Relaxed structures: Au(111) on NaCl(001) (rock salt structure)

The metal film is strained to fit the substrate, and the learned potential PET-MAD placed it. DFT then relaxed the substrate's upper half and the film's two nearest planes, with the rest of the film rigid.

The strained film alone (60 Au atoms), relaxed in r2SCAN+rVV10:
60
Lattice="3.9366 7.8732 0 -11.8098 3.9366 0 0 0 27.1856" pbc="T T F"
Au -4.356 1.985 14.39
Au -1.47 2.247 14.393
Au -8.816 4.084 14.393
Au -5.93 4.347 14.393
Au -3.044 4.609 14.393
Au -0.156 4.871 14.392
Au -10.392 6.446 14.393
Au -7.506 6.709 14.392
Au -4.619 6.971 14.392
Au -1.732 7.233 14.393
Au 1.154 7.496 14.393
Au -9.079 9.071 14.392
Au -6.193 9.333 14.393
Au -3.306 9.595 14.391
Au -7.768 11.695 14.393
Au -2.793 1.261 16.796
Au 0.094 1.523 16.796
Au -7.254 3.361 16.796
Au -4.367 3.623 16.796
Au -1.481 3.885 16.797
Au 1.407 4.148 16.796
Au -8.829 5.722 16.796
Au -5.942 5.985 16.797
Au -3.055 6.247 16.797
Au -0.168 6.509 16.797
Au 2.719 6.772 16.797
Au -7.517 8.348 16.796
Au -4.63 8.61 16.795
Au -1.743 8.872 16.796
Au -6.204 10.972 16.797
Au -1.203 0.518 19.156
Au -5.665 2.618 19.156
Au -2.778 2.88 19.156
Au 0.109 3.143 19.156
Au -10.126 4.717 19.156
Au -7.239 4.98 19.156
Au -4.353 5.242 19.156
Au -1.466 5.505 19.156
Au 1.421 5.767 19.156
Au -8.814 7.342 19.156
Au -5.927 7.604 19.156
Au -3.04 7.867 19.156
Au -0.153 8.129 19.156
Au -7.502 9.966 19.156
Au -4.615 10.229 19.156
Au -4.178 1.918 21.523
Au -1.291 2.18 21.523
Au -8.639 4.018 21.523
Au -5.752 4.28 21.523
Au -2.865 4.542 21.523
Au 0.022 4.805 21.523
Au -10.214 6.38 21.523
Au -7.327 6.642 21.523
Au -4.44 6.904 21.523
Au -1.553 7.167 21.523
Au 1.334 7.429 21.523
Au -8.901 9.004 21.523
Au -6.015 9.266 21.523
Au -3.128 9.529 21.523
Au -7.589 11.628 21.523

The substrate's slab alone (21 Cl and 21 Na atoms), relaxed in r2SCAN+rVV10:
42
Lattice="3.9366 7.8732 0 -11.8098 3.9366 0 0 0 27.1856" pbc="T T F"
Cl 0.001 0 5.5
Cl -7.872 3.937 5.5
Cl -3.935 3.937 5.5
Cl 0.001 3.937 5.5
Cl -7.872 7.873 5.5
Cl -3.935 7.873 5.5
Cl 0.001 7.873 5.5
Na -5.903 1.969 5.595
Na -1.966 1.969 5.595
Na -9.84 5.905 5.595
Na -5.903 5.905 5.595
Na -1.966 5.905 5.595
Na 1.97 5.905 5.595
Na -5.903 9.842 5.595
Na 0 0 8.342
Cl -5.905 1.968 8.342
Cl -1.968 1.968 8.342
Na -7.873 3.937 8.342
Na -3.937 3.937 8.342
Na 0 3.937 8.342
Cl -9.841 5.905 8.342
Cl -5.905 5.905 8.342
Cl -1.968 5.905 8.342
Cl 1.968 5.905 8.342
Na -7.873 7.873 8.342
Na -3.937 7.873 8.342
Na 0 7.873 8.342
Cl -5.905 9.841 8.342
Na -5.893 1.976 11.089
Na -1.956 1.976 11.089
Na -9.83 5.913 11.089
Na -5.893 5.913 11.089
Na -1.956 5.913 11.089
Na 1.98 5.913 11.089
Na -5.893 9.849 11.089
Cl -11.8 3.943 11.181
Cl -7.863 3.943 11.181
Cl -3.926 3.943 11.181
Cl 0.01 3.943 11.181
Cl -7.863 7.88 11.181
Cl -3.926 7.88 11.181
Cl 0.01 7.88 11.181

The strained film alone (60 Au atoms), relaxed in r2SCAN+rVV10:
60
Lattice="3.9366 7.8732 0 -11.8098 3.9366 0 0 0 27.1856" pbc="T T F"
Au -4.326 1.962 13.43
Au -1.439 2.224 13.43
Au -8.788 4.061 13.43
Au -5.901 4.324 13.43
Au -3.014 4.586 13.43
Au -0.127 4.849 13.43
Au -10.362 6.423 13.43
Au -7.475 6.686 13.43
Au -4.589 6.948 13.43
Au -1.702 7.211 13.43
Au 1.185 7.473 13.43
Au -9.05 9.048 13.43
Au -6.163 9.31 13.43
Au -3.276 9.573 13.43
Au -7.738 11.672 13.43
Au -2.812 1.26 15.845
Au 0.075 1.522 15.845
Au -7.273 3.36 15.845
Au -4.386 3.622 15.845
Au -1.499 3.884 15.845
Au 1.387 4.147 15.845
Au -8.848 5.721 15.845
Au -5.961 5.984 15.845
Au -3.074 6.246 15.845
Au -0.187 6.509 15.845
Au 2.7 6.771 15.845
Au -7.535 8.346 15.845
Au -4.649 8.608 15.845
Au -1.762 8.871 15.845
Au -6.223 10.97 15.845
Au -1.279 0.548 18.202
Au -5.741 2.648 18.202
Au -2.854 2.91 18.202
Au 0.033 3.173 18.202
Au -10.202 4.747 18.202
Au -7.316 5.01 18.202
Au -4.429 5.272 18.202
Au -1.542 5.535 18.202
Au 1.345 5.797 18.202
Au -8.89 7.372 18.202
Au -6.003 7.634 18.202
Au -3.116 7.897 18.202
Au -0.23 8.159 18.202
Au -7.578 9.996 18.202
Au -4.691 10.259 18.202
Au -4.254 1.948 20.569
Au -1.367 2.21 20.569
Au -8.715 4.048 20.569
Au -5.828 4.31 20.569
Au -2.941 4.572 20.569
Au -0.055 4.835 20.569
Au -10.29 6.41 20.569
Au -7.403 6.672 20.569
Au -4.516 6.934 20.569
Au -1.629 7.197 20.569
Au 1.258 7.459 20.569
Au -8.978 9.034 20.569
Au -6.091 9.296 20.569
Au -3.204 9.559 20.569
Au -7.665 11.658 20.569
